Relaxed structures from a DFT study of these cases:
- (benzene)(1,3-cyclohexadiene)ruthenium adsorbed on a full inhibitor layer of acetic acid (bound by AcOH + NH2* → C2H3O2* + NH3; 4.3 per nm²) on amorphous Si3N4 with 4.3 NH2 and 4.3 NH per nm²
- the reaction N-H* + Ru(C6H6)(chd) → N-Ru(C6H6)(chd·H)* (Ru(C6H6)(chd) = (benzene)(1,3-cyclohexadiene)ruthenium) at a full inhibitor layer of acetic acid (bound by AcOH + NH2* → C2H3O2* + NH3; 4.3 per nm²) on amorphous Si3N4 with 4.3 NH2 and 4.3 NH per nm²
- the reaction [C2H3O2]* + Ru(C6H6)(chd) → [C2H3O2]Ru(C6H6)* + chd (Ru(C6H6)(chd) = (benzene)(1,3-cyclohexadiene)ruthenium) at a full inhibitor layer of acetic acid (bound by AcOH + NH2* → C2H3O2* + NH3; 4.3 per nm²) on amorphous Si3N4 with 4.3 NH2 and 4.3 NH per nm²
- the reaction Ru(C6H6)(chd) → Ru(C6H6)* + chd (Ru(C6H6)(chd) = (benzene)(1,3-cyclohexadiene)ruthenium) at a full inhibitor layer of acetic acid (bound by AcOH + NH2* → C2H3O2* + NH3; 4.3 per nm²) on amorphous Si3N4 with 4.3 NH2 and 4.3 NH per nm²
- (benzene)(1,3-cyclohexadiene)ruthenium adsorbed on a full inhibitor layer of acetic acid (bound by AcOH + NH2* → C2H3O2* + NH3; 4.3 per nm²), less one molecule per cell, on amorphous Si3N4 with 4.3 NH2 and 4.3 NH per nm²
- the reaction N-H* + Ru(C6H6)(chd) → N-Ru(C6H6)(chd·H)* (Ru(C6H6)(chd) = (benzene)(1,3-cyclohexadiene)ruthenium) at a full inhibitor layer of acetic acid (bound by AcOH + NH2* → C2H3O2* + NH3; 4.3 per nm²), less one molecule per cell, on amorphous Si3N4 with 4.3 NH2 and 4.3 NH per nm²
- the reaction [C2H3O2]* + Ru(C6H6)(chd) → [C2H3O2]Ru(C6H6)* + chd (Ru(C6H6)(chd) = (benzene)(1,3-cyclohexadiene)ruthenium) at a full inhibitor layer of acetic acid (bound by AcOH + NH2* → C2H3O2* + NH3; 4.3 per nm²), less one molecule per cell, on amorphous Si3N4 with 4.3 NH2 and 4.3 NH per nm²
- the reaction Ru(C6H6)(chd) → Ru(C6H6)* + chd (Ru(C6H6)(chd) = (benzene)(1,3-cyclohexadiene)ruthenium) at a full inhibitor layer of acetic acid (bound by AcOH + NH2* → C2H3O2* + NH3; 4.3 per nm²), less one molecule per cell, on amorphous Si3N4 with 4.3 NH2 and 4.3 NH per nm²

They can include metastable forms and reference structures, such as a clean host or a free molecule. Learned potentials proposed many of the starting structures, and made any amorphous part.

A slab (C8H32N42O8Si31), relaxed in r2SCAN+rVV10 with the first 39 atoms held:
121
Lattice="10.7284 0 0 0.5929 10.8538 0 0 0 25" pbc="T T F"
H 2.188 4.547 6
H 5.754 2.33 6.18
H 10.494 4.261 6.169
H 3.997 7.335 6.398
H 6.981 8.052 6.418
H 3.483 2.948 6.589
H 6.258 10.457 6.727
H 5.228 4.859 6.786
Si 1.007 4.577 6.898
H 1.956 8.568 7.009
H 10.335 1.802 7.179
N 3.734 6.919 7.282
Si 5.192 1.868 7.478
N 3.711 2.662 7.536
N 8.811 6.255 7.483
H 2.967 10.382 7.474
N 5.474 0.144 7.553
H 8.732 0.884 7.606
H 11.187 8.916 7.608
N 0.959 6.191 7.706
Si 7.428 7.49 7.714
N 8.138 0.096 7.828
Si 4.791 5.75 7.882
Si 2.231 7.385 7.867
N 10.335 8.554 8.019
N 1.193 3.546 8.275
Si 10.277 6.88 8.401
N 3.258 10.443 8.433
Si 10.619 2.415 8.501
N 6.178 6.616 8.522
Si 6.697 0.455 8.707
N 6.376 2.136 8.839
Si 2.889 3.427 8.774
Si 9.291 9.658 8.783
Si 8.696 4.95 8.914
N 7.897 8.588 8.904
N 9.094 3.269 8.985
N 3.942 4.813 9.137
N 2.371 7.853 9.543
Si 2.257 0.796 9.614
N 0.537 1.141 9.566
Si 3.479 9.261 9.636
Si 7.491 3.034 9.838
N 9.803 5.958 9.784
N 7.27 4.741 9.884
N 3.077 2.265 9.994
N 4.977 8.644 10.028
Si 6.637 8.918 10.034
Si 6.421 6.199 10.214
N 7.107 10.53 10.342
N 9.645 10.519 10.316
Si 3.932 5.092 10.828
N 3.405 10.56 10.809
Si 10.52 0.272 10.905
Si 1.963 7.073 11.107
N 7.04 7.589 11.081
N 5.008 6.291 11.233
N 2.304 5.344 11.276
Si 10.035 5.751 11.449
N 7.755 2.47 11.471
Si 8.429 10.316 11.51
Si 3.663 2.455 11.608
N 4.657 3.798 11.641
Si 4.704 7.941 11.639
N 0.954 9.69 11.627
N 11.105 7.063 11.742
N 10.529 4.111 11.814
N 3.032 7.997 12.148
N 4.742 1.256 12.164
N 10.476 1.373 12.274
Si 9.412 2.788 12.311
Si 1.447 4.236 12.324
Si 4.37 10.706 12.251
Si 10.634 8.569 12.442
N 8.951 8.845 12.373
Si 6.439 1.712 12.487
N 8.709 5.998 12.493
Si 7.932 7.482 12.504
N 2.225 2.702 12.566
H 4.878 4.114 12.583
N 5.27 9.284 12.608
N 7.391 0.37 12.888
Si 2.133 9.363 12.851
Si 1.27 1.393 13.194
H 8.628 5.32 13.25
N 2.934 10.841 13.312
H 5.554 9.157 13.569
H 7.836 10.679 13.725
O 6.228 2.69 13.857
N 8.999 3.312 13.889
O 1.322 4.958 13.855
O 6.925 7.501 13.852
N 0.861 8.798 13.884
O 3.526 5.181 14.21
H 8.294 2.819 14.413
H 9.8 3.506 14.479
C 2.377 5.348 14.574
H 0.936 8.103 14.612
O 0.808 1.776 14.736
C 5.669 2.161 14.973
O 5.417 0.981 15.079
C 7.305 7.148 15.105
O 8.453 6.945 15.407
H 4.725 3.93 15.638
H 5.358 6.424 15.574
C 1.596 1.862 15.846
C 2.013 6.021 15.862
H 0.945 6.212 15.937
H 2.836 0.179 15.99
C 5.431 3.191 16.025
H 2.585 6.946 15.953
C 6.123 7.064 16.02
H 5.686 8.061 16.128
H 6.363 3.718 16.241
O 1.948 2.931 16.269
H 1.734 10.669 16.305
C 1.929 0.547 16.476
H 2.309 5.36 16.676
H 5.032 2.726 16.921
H 6.426 6.694 16.995
H 2.129 0.688 17.536

A slab (C14H38N42O8RuSi31), relaxed in r2SCAN+rVV10 with the first 39 atoms held:
134
Lattice="10.7284 0 0 0.5929 10.8538 0 0 0 27.5" pbc="T T F"
H 2.188 4.547 6
H 5.754 2.33 6.18
H 10.494 4.261 6.169
H 3.997 7.335 6.398
H 6.981 8.052 6.417
H 3.483 2.948 6.589
H 6.258 10.457 6.727
H 5.228 4.859 6.786
Si 1.007 4.577 6.898
H 1.956 8.568 7.009
H 10.335 1.802 7.178
N 3.734 6.919 7.282
Si 5.192 1.868 7.478
N 3.711 2.662 7.536
N 8.811 6.255 7.483
H 2.967 10.382 7.474
N 5.474 0.144 7.553
H 8.732 0.884 7.605
H 11.187 8.916 7.608
N 0.959 6.191 7.706
Si 7.428 7.49 7.714
N 8.138 0.096 7.828
Si 4.791 5.75 7.882
Si 2.231 7.385 7.867
N 10.335 8.554 8.019
N 1.193 3.546 8.275
Si 10.277 6.88 8.401
N 3.258 10.443 8.433
Si 10.619 2.415 8.501
N 6.178 6.616 8.522
Si 6.697 0.455 8.707
N 6.376 2.136 8.839
Si 2.889 3.427 8.774
Si 9.291 9.658 8.783
Si 8.696 4.95 8.914
N 7.897 8.588 8.904
N 9.094 3.269 8.985
N 3.942 4.813 9.137
N 2.371 7.853 9.543
Si 2.263 0.797 9.616
N 0.547 1.144 9.567
Si 3.478 9.264 9.64
Si 7.494 3.032 9.835
N 9.802 5.954 9.783
N 7.271 4.741 9.885
N 3.096 2.257 9.988
N 4.974 8.649 10.031
Si 6.635 8.921 10.039
Si 6.414 6.196 10.215
N 7.11 10.535 10.342
N 9.659 10.534 10.3
Si 3.934 5.077 10.827
N 3.397 10.562 10.823
Si 10.525 0.276 10.907
Si 1.97 7.058 11.095
N 7.004 7.592 11.1
N 4.998 6.283 11.229
N 2.304 5.331 11.265
Si 10.031 5.745 11.448
N 7.772 2.455 11.451
Si 8.441 10.331 11.496
Si 3.677 2.444 11.606
N 4.677 3.779 11.613
Si 4.709 7.933 11.64
N 11.112 7.051 11.722
N 0.932 9.706 11.695
N 10.528 4.118 11.836
N 3.025 7.989 12.144
N 4.736 1.247 12.222
N 10.484 1.375 12.267
Si 9.418 2.781 12.312
Si 1.455 4.236 12.325
N 8.961 8.844 12.279
Si 4.354 10.696 12.28
Si 10.619 8.543 12.423
Si 6.453 1.719 12.492
N 2.23 2.696 12.545
H 4.94 4.091 12.545
N 8.71 6.012 12.492
Si 7.933 7.502 12.505
N 5.246 9.272 12.627
N 7.398 0.368 12.886
Si 2.127 9.335 12.876
Si 1.27 1.402 13.193
H 8.565 5.326 13.229
N 2.905 10.825 13.346
H 5.608 9.138 13.562
O 6.276 2.821 13.749
H 8.001 10.745 13.778
N 9.019 3.256 13.914
O 1.389 4.937 13.874
O 7.064 7.589 13.927
N 0.887 8.578 13.915
O 3.615 5.177 14.077
H 1.155 7.631 14.172
H 9.835 3.57 14.429
H 8.572 2.552 14.487
C 2.501 5.308 14.548
O 0.776 1.887 14.695
C 6.105 2.464 15.037
H 3.346 2.803 14.978
O 8.995 8.097 14.956
C 7.764 7.938 15.056
O 6.012 1.308 15.385
H 5.34 4.369 15.586
H 3.164 1.216 15.685
C 2.891 2.264 15.813
C 1.407 2.449 15.753
C 6.09 3.657 15.937
H 7.06 4.157 15.859
C 2.211 5.851 15.901
H 1.424 6.622 15.883
Ru 10.577 8.963 15.898
H 1.435 0.023 16.181
H 5.958 7.831 16.172
C 6.929 8.322 16.215
H 6.77 9.412 16.213
H 3.122 6.249 16.34
H 1.808 5.05 16.526
H 9.915 1.098 16.604
O 0.754 3.051 16.565
C 1.267 10.358 16.743
H 3.274 2.644 16.756
C 10.122 0.088 16.931
H 5.904 3.355 16.963
H 7.432 8.073 17.147
H 2.591 8.675 17.09
C 1.591 9.066 17.249
C 9.719 10.135 17.523
H 8.705 10.507 17.622
C 0.62 8.293 17.913
C 10.031 8.818 17.983
H 0.853 7.314 18.314
H 9.246 8.212 18.419

A slab (C14H38N42O8RuSi31), relaxed in r2SCAN+rVV10 with the first 39 atoms held:
134
Lattice="10.7284 0 0 0.5929 10.8538 0 0 0 27.5" pbc="T T F"
H 2.188 4.547 6
H 5.754 2.33 6.18
H 10.494 4.261 6.169
H 3.997 7.335 6.398
H 6.981 8.052 6.417
H 3.483 2.948 6.589
H 6.258 10.457 6.727
H 5.228 4.859 6.786
Si 1.007 4.577 6.898
H 1.956 8.568 7.009
H 10.335 1.802 7.178
N 3.734 6.919 7.282
Si 5.192 1.868 7.478
N 3.711 2.662 7.536
N 8.811 6.255 7.483
H 2.967 10.382 7.474
N 5.474 0.144 7.553
H 8.732 0.884 7.605
H 11.187 8.916 7.608
N 0.959 6.191 7.706
Si 7.428 7.49 7.714
N 8.138 0.096 7.828
Si 4.791 5.75 7.882
Si 2.231 7.385 7.867
N 10.335 8.554 8.019
N 1.193 3.546 8.275
Si 10.277 6.88 8.401
N 3.258 10.443 8.433
Si 10.619 2.415 8.501
N 6.178 6.616 8.522
Si 6.697 0.455 8.707
N 6.376 2.136 8.839
Si 2.889 3.427 8.774
Si 9.291 9.658 8.783
Si 8.696 4.95 8.914
N 7.897 8.588 8.904
N 9.094 3.269 8.985
N 3.942 4.813 9.137
N 2.371 7.853 9.543
Si 2.264 0.796 9.616
N 0.548 1.145 9.567
Si 3.479 9.263 9.64
Si 7.494 3.032 9.835
N 9.802 5.955 9.783
N 7.271 4.742 9.885
N 3.096 2.256 9.988
N 4.974 8.647 10.026
Si 6.635 8.922 10.039
Si 6.416 6.198 10.217
N 7.109 10.536 10.341
N 9.658 10.54 10.299
Si 3.935 5.075 10.826
N 3.399 10.561 10.824
Si 10.525 0.277 10.904
Si 1.972 7.058 11.094
N 6.997 7.598 11.108
N 4.998 6.281 11.229
N 2.305 5.33 11.264
Si 10.027 5.746 11.448
N 7.773 2.454 11.451
Si 8.439 10.336 11.495
Si 3.678 2.443 11.606
N 4.679 3.777 11.609
Si 4.718 7.932 11.639
N 0.386 7.049 11.722
N 0.933 9.704 11.687
N 10.526 4.119 11.838
N 3.028 7.988 12.143
N 4.735 1.248 12.228
N 10.484 1.373 12.268
Si 9.417 2.781 12.313
Si 1.454 4.236 12.322
N 8.96 8.848 12.273
Si 4.355 10.695 12.282
Si 10.615 8.543 12.411
Si 6.452 1.724 12.494
N 2.229 2.696 12.544
H 4.947 4.088 12.539
N 8.705 6.014 12.486
Si 7.928 7.508 12.518
N 5.243 9.273 12.628
N 7.398 0.373 12.889
Si 2.128 9.334 12.868
Si 1.271 1.401 13.189
H 8.57 5.34 13.236
N 2.902 10.824 13.345
H 5.666 9.141 13.537
O 6.275 2.838 13.739
H 7.97 10.732 13.771
N 9.02 3.248 13.917
O 1.393 4.936 13.874
O 7.059 7.596 13.925
N 0.879 8.585 13.91
O 3.62 5.156 14.071
H 1.141 7.635 14.165
H 9.835 3.57 14.43
H 8.58 2.539 14.489
C 2.509 5.292 14.544
O 0.782 1.88 14.697
C 6.132 2.506 15.037
H 3.359 2.78 14.96
O 9.031 8.008 14.951
C 7.789 7.794 15.096
O 6.064 1.355 15.409
H 5.347 4.41 15.56
H 3.18 1.193 15.664
C 2.91 2.241 15.798
C 1.426 2.428 15.756
H 7.072 4.231 15.81
C 6.113 3.716 15.913
C 2.231 5.829 15.904
H 1.449 6.601 15.89
Ru 10.568 8.938 15.889
H 5.978 7.802 16.204
C 6.964 8.265 16.232
H 6.835 9.361 16.181
H 2.024 10.852 16.167
H 3.147 6.222 16.339
H 9.907 1.063 16.543
H 1.831 5.024 16.526
O 0.783 3.019 16.583
H 3.305 2.617 16.738
C 1.262 10.338 16.732
C 10.114 0.065 16.901
H 5.947 3.432 16.948
H 2.578 8.655 17.098
H 7.444 8.038 17.181
C 1.581 9.052 17.252
C 9.702 10.127 17.5
H 8.689 10.503 17.583
C 0.597 8.289 17.908
C 10.01 8.817 17.977
H 0.818 7.304 18.301
H 9.224 8.213 18.413
